Relaxed surfaces of Sb2Fe4O9 (Pbam)

Miller indices refer to the conventional cell with roughly a = 7.8 Å, b = 8.3 Å, c = 6.0 Å. A slab's termination, or an adsorbate's site, needn't be the most stable one. Unless it was free, the lattice is the bulk crystal's, which may come from another functional.

A (010) slab (16 Fe, 36 O and 8 Sb atoms), relaxed in r2SCAN with the first 36 atoms held:
60
Lattice="10.0615 0 0 -2.9675 9.614 0 0 0 23.7308" pbc="T T F"
O 5.016 0.011 9.795
Fe 0.925 1.249 9.792
Fe 2.626 3.555 9.792
O 8.563 4.818 9.795
Fe 4.472 6.056 9.792
Fe 6.173 8.362 9.792
O 4.498 4.105 10.465
O -2.016 8.912 10.465
O 2.624 1.776 10.604
O 6.171 6.583 10.604
Fe 4.042 0.73 11.126
Fe 7.589 5.537 11.126
Sb 8.035 1.495 11.271
Sb 1.52 6.302 11.271
O -0.074 1.822 11.483
O 1.785 4.34 11.483
O 3.473 6.629 11.483
O 5.332 9.147 11.483
O 5.04 1.916 12.258
O 6.75 4.233 12.258
O -1.475 6.723 12.258
O 0.236 9.04 12.258
Sb 4.78 3.897 12.46
Sb -1.734 8.704 12.46
Fe 0.804 3.119 12.601
Fe 4.351 7.926 12.601
O -0.613 4.165 13.148
O 2.934 8.972 13.148
O 7.74 1.713 13.273
O 1.225 6.52 13.273
Fe 5.88 1.154 13.923
O 1.789 2.392 13.926
Fe 7.725 3.655 13.923
Fe -0.635 5.961 13.923
O 5.336 7.199 13.926
Fe 1.211 8.462 13.923
Sb 8.621 1.063 7.033
Sb 2.106 5.87 7.033
O 6.83 0.611 7.518
O 8.525 2.907 7.518
O 0.316 5.418 7.518
O 2.01 7.714 7.518
Fe -0.497 4.079 8.472
Fe 3.05 8.886 8.472
O 9.481 0.429 8.81
O 2.966 5.236 8.81
O 1.012 2.966 8.933
O 4.559 7.773 8.933
O 4.273 0.559 14.796
O 7.82 5.366 14.796
O 6.195 2.853 14.897
O -0.319 7.66 14.897
Fe 2.769 1.669 15.272
Fe 6.316 6.476 15.272
O 1.718 0.508 16.225
O 3.569 3.016 16.225
O 5.265 5.315 16.225
O 7.116 7.823 16.225
Sb 5.365 3.465 16.691
Sb -1.149 8.272 16.691

A (010) slab with H added as an adsorbate (16 Fe, 1 H, 36 O and 8 Sb atoms, net moment 0.2 μB), relaxed in r2SCAN with the first 40 atoms held:
61
Lattice="10.0615 0 0 -2.9675 9.614 0 0 0 23.7308" pbc="T T F"
Sb 8.621 1.063 5.783
Sb 2.106 5.87 5.783
O 6.83 0.611 6.268
O 8.525 2.907 6.268
O 0.316 5.418 6.268
O 2.01 7.714 6.268
Fe -0.497 4.079 7.222
Fe 3.05 8.886 7.222
O 9.481 0.429 7.56
O 2.966 5.236 7.56
O 1.012 2.966 7.683
O 4.559 7.773 7.683
O 5.016 0.011 8.545
Fe 0.925 1.249 8.542
Fe 2.626 3.555 8.542
O 8.563 4.818 8.545
Fe 4.472 6.056 8.542
Fe 6.173 8.362 8.542
O 4.498 4.105 9.215
O -2.016 8.912 9.215
O 2.624 1.776 9.354
O 6.171 6.583 9.354
Fe 4.042 0.73 9.876
Fe 7.589 5.537 9.876
Sb 8.035 1.495 10.021
Sb 1.52 6.302 10.021
O -0.074 1.822 10.233
O 1.785 4.34 10.233
O 3.473 6.629 10.233
O 5.332 9.147 10.233
O 5.04 1.916 11.008
O 6.75 4.233 11.008
O -1.475 6.723 11.008
O 0.236 9.04 11.008
Sb 4.78 3.897 11.21
Sb -1.734 8.704 11.21
Fe 0.804 3.119 11.351
Fe 4.351 7.926 11.351
O -0.613 4.165 11.898
O 2.934 8.972 11.898
O 7.729 1.733 11.975
O 1.214 6.515 11.978
O 1.918 2.38 12.538
O 5.421 7.07 12.493
Fe 5.902 1.15 12.59
Fe 7.725 3.65 12.581
Fe -0.641 5.985 12.598
Fe 1.208 8.442 12.603
O 4.299 0.557 13.538
O 7.831 5.346 13.53
O 6.186 2.877 13.65
O -0.355 7.677 13.618
Fe 2.761 1.546 13.883
Fe 6.342 6.456 13.922
H 3.19 3.974 14.531
O 1.701 0.522 14.946
O 3.517 3.133 14.885
O 7.061 7.847 14.887
O 5.242 5.312 14.952
Sb 5.482 3.489 15.385
Sb -1.195 8.254 15.372

A (010) slab with H added as an adsorbate (16 Fe, 1 H, 36 O and 8 Sb atoms, net moment 0.8 μB), relaxed in r2SCAN with the first 40 atoms held:
61
Lattice="10.0615 0 0 -2.9675 9.614 0 0 0 23.7308" pbc="T T F"
Sb 8.621 1.063 5.783
Sb 2.106 5.87 5.783
O 6.83 0.611 6.268
O 8.525 2.907 6.268
O 0.316 5.418 6.268
O 2.01 7.714 6.268
Fe -0.497 4.079 7.222
Fe 3.05 8.886 7.222
O 9.481 0.429 7.56
O 2.966 5.236 7.56
O 1.012 2.966 7.683
O 4.559 7.773 7.683
O 5.016 0.011 8.545
Fe 0.925 1.249 8.542
Fe 2.626 3.555 8.542
O 8.563 4.818 8.545
Fe 4.472 6.056 8.542
Fe 6.173 8.362 8.542
O 4.498 4.105 9.215
O -2.016 8.912 9.215
O 2.624 1.776 9.354
O 6.171 6.583 9.354
Fe 4.042 0.73 9.876
Fe 7.589 5.537 9.876
Sb 8.035 1.495 10.021
Sb 1.52 6.302 10.021
O -0.074 1.822 10.233
O 1.785 4.34 10.233
O 3.473 6.629 10.233
O 5.332 9.147 10.233
O 5.04 1.916 11.008
O 6.75 4.233 11.008
O -1.475 6.723 11.008
O 0.236 9.04 11.008
Sb 4.78 3.897 11.21
Sb -1.734 8.704 11.21
Fe 0.804 3.119 11.351
Fe 4.351 7.926 11.351
O -0.613 4.165 11.898
O 2.934 8.972 11.898
O 7.787 1.738 11.977
O 1.215 6.468 11.978
O 5.477 7.103 12.444
Fe 6.006 1.171 12.55
O 1.914 2.316 12.489
Fe 7.697 3.676 12.596
Fe -0.665 5.982 12.597
Fe 1.232 8.336 12.55
O 7.823 5.363 13.532
O 6.177 2.905 13.592
O -0.377 7.66 13.593
O 4.351 0.5 13.689
Fe 6.32 6.473 13.917
Fe 2.681 1.737 14.001
H 4.584 0.335 14.612
O 1.723 0.508 14.946
O 5.18 5.371 14.857
O 7.037 7.873 14.877
O 3.58 2.985 14.979
Sb 5.38 3.543 15.36
Sb -1.218 8.245 15.36

A (010) slab (16 Fe, 36 O and 8 Sb atoms), relaxed in r2SCAN with the first 40 atoms held:
60
Lattice="10.0615 0 0 -2.9675 9.614 0 0 0 23.7308" pbc="T T F"
Sb 8.621 1.063 5.783
Sb 2.106 5.87 5.783
O 6.83 0.611 6.268
O 8.525 2.907 6.268
O 0.316 5.418 6.268
O 2.01 7.714 6.268
Fe -0.497 4.079 7.222
Fe 3.05 8.886 7.222
O 9.481 0.429 7.56
O 2.966 5.236 7.56
O 1.012 2.966 7.683
O 4.559 7.773 7.683
O 5.016 0.011 8.545
Fe 0.925 1.249 8.542
Fe 2.626 3.555 8.542
O 8.563 4.818 8.545
Fe 4.472 6.056 8.542
Fe 6.173 8.362 8.542
O 4.498 4.105 9.215
O -2.016 8.912 9.215
O 2.624 1.776 9.354
O 6.171 6.583 9.354
Fe 4.042 0.73 9.876
Fe 7.589 5.537 9.876
Sb 8.035 1.495 10.021
Sb 1.52 6.302 10.021
O -0.074 1.822 10.233
O 1.785 4.34 10.233
O 3.473 6.629 10.233
O 5.332 9.147 10.233
O 5.04 1.916 11.008
O 6.75 4.233 11.008
O -1.475 6.723 11.008
O 0.236 9.04 11.008
Sb 4.78 3.897 11.21
Sb -1.734 8.704 11.21
Fe 0.804 3.119 11.351
Fe 4.351 7.926 11.351
O -0.613 4.165 11.898
O 2.934 8.972 11.898
O 7.731 1.719 11.959
O 1.215 6.528 11.959
O 1.934 2.281 12.431
O 5.487 7.089 12.425
Fe 5.87 1.177 12.599
Fe 7.702 3.657 12.598
Fe -0.645 5.986 12.6
Fe 1.186 8.466 12.599
O 4.289 0.548 13.516
O 7.838 5.354 13.517
O 6.17 2.873 13.579
O -0.342 7.678 13.584
Fe 2.786 1.655 13.914
Fe 6.334 6.463 13.911
O 3.52 3.055 14.847
O 5.214 5.351 14.848
O 7.067 7.865 14.84
O 1.671 0.542 14.856
Sb 5.307 3.509 15.347
Sb -1.208 8.312 15.352

A (010) slab (16 Fe, 36 O and 8 Sb atoms), relaxed in HSE06+D4 with the first 40 atoms held:
60
Lattice="10.0615 0 0 -2.9675 9.614 0 0 0 23.7308" pbc="T T F"
Sb 8.621 1.063 5.783
Sb 2.106 5.87 5.783
O 6.83 0.611 6.268
O 8.525 2.907 6.268
O 0.316 5.418 6.268
O 2.01 7.714 6.268
Fe -0.497 4.079 7.222
Fe 3.05 8.886 7.222
O 9.481 0.429 7.56
O 2.966 5.236 7.56
O 1.012 2.966 7.683
O 4.559 7.773 7.683
O 5.016 0.011 8.545
Fe 0.925 1.249 8.542
Fe 2.626 3.555 8.542
O 8.563 4.818 8.545
Fe 4.472 6.056 8.542
Fe 6.173 8.362 8.542
O 4.498 4.105 9.215
O -2.016 8.912 9.215
O 2.624 1.776 9.354
O 6.171 6.583 9.354
Fe 4.042 0.73 9.876
Fe 7.589 5.537 9.876
Sb 8.035 1.495 10.021
Sb 1.52 6.302 10.021
O -0.074 1.822 10.233
O 1.785 4.34 10.233
O 3.473 6.629 10.233
O 5.332 9.147 10.233
O 5.04 1.916 11.008
O 6.75 4.233 11.008
O -1.475 6.723 11.008
O 0.236 9.04 11.008
Sb 4.78 3.897 11.21
Sb -1.734 8.704 11.21
Fe 0.804 3.119 11.351
Fe 4.351 7.926 11.351
O -0.613 4.165 11.898
O 2.934 8.972 11.898
O 7.73 1.72 11.952
O 1.215 6.527 11.952
O 1.948 2.275 12.396
O 5.495 7.082 12.396
Fe 5.873 1.178 12.585
Fe 7.701 3.654 12.585
Fe -0.641 5.985 12.585
Fe 1.186 8.461 12.585
O 4.304 0.536 13.502
O 7.851 5.343 13.502
O 6.159 2.88 13.551
O -0.356 7.687 13.551
Fe 2.783 1.659 13.896
Fe 6.33 6.466 13.896
O 1.663 0.538 14.819
O 3.524 3.059 14.819
O 5.21 5.345 14.819
O 7.071 7.866 14.819
Sb 5.3 3.513 15.315
Sb -1.214 8.32 15.315

A (010) slab with H added as an adsorbate (16 Fe, 1 H, 36 O and 8 Sb atoms, net moment 1 μB), relaxed in HSE06+D4 with the first 40 atoms held:
61
Lattice="10.0615 0 0 -2.9675 9.614 0 0 0 23.7308" pbc="T T F"
Sb 8.621 1.063 5.783
Sb 2.106 5.87 5.783
O 6.83 0.611 6.268
O 8.525 2.907 6.268
O 0.316 5.418 6.268
O 2.01 7.714 6.268
Fe -0.497 4.079 7.222
Fe 3.05 8.886 7.222
O 9.481 0.429 7.56
O 2.966 5.236 7.56
O 1.012 2.966 7.683
O 4.559 7.773 7.683
O 5.016 0.011 8.545
Fe 0.925 1.249 8.542
Fe 2.626 3.555 8.542
O 8.563 4.818 8.545
Fe 4.472 6.056 8.542
Fe 6.173 8.362 8.542
O 4.498 4.105 9.215
O -2.016 8.912 9.215
O 2.624 1.776 9.354
O 6.171 6.583 9.354
Fe 4.042 0.73 9.876
Fe 7.589 5.537 9.876
Sb 8.035 1.495 10.021
Sb 1.52 6.302 10.021
O -0.074 1.822 10.233
O 1.785 4.34 10.233
O 3.473 6.629 10.233
O 5.332 9.147 10.233
O 5.04 1.916 11.008
O 6.75 4.233 11.008
O -1.475 6.723 11.008
O 0.236 9.04 11.008
Sb 4.78 3.897 11.21
Sb -1.734 8.704 11.21
Fe 0.804 3.119 11.351
Fe 4.351 7.926 11.351
O -0.613 4.165 11.898
O 2.934 8.972 11.898
O 7.803 1.793 11.953
O 1.214 6.517 11.961
O 1.936 2.385 12.509
O 5.455 7.065 12.45
Fe 7.723 3.663 12.567
Fe -0.632 6.002 12.579
Fe 1.241 8.488 12.572
Fe 5.977 1.178 12.701
O 7.868 5.38 13.513
O 4.268 0.501 13.57
O -0.358 7.701 13.557
O 6.277 2.988 13.706
Fe 2.782 1.561 13.868
Fe 6.357 6.491 13.907
H 3.23 3.994 14.462
O 3.573 3.163 14.815
O 7.087 7.887 14.847
O 1.689 0.556 14.918
O 5.256 5.379 14.962
Sb -1.178 8.296 15.316
Sb 5.505 3.566 15.395
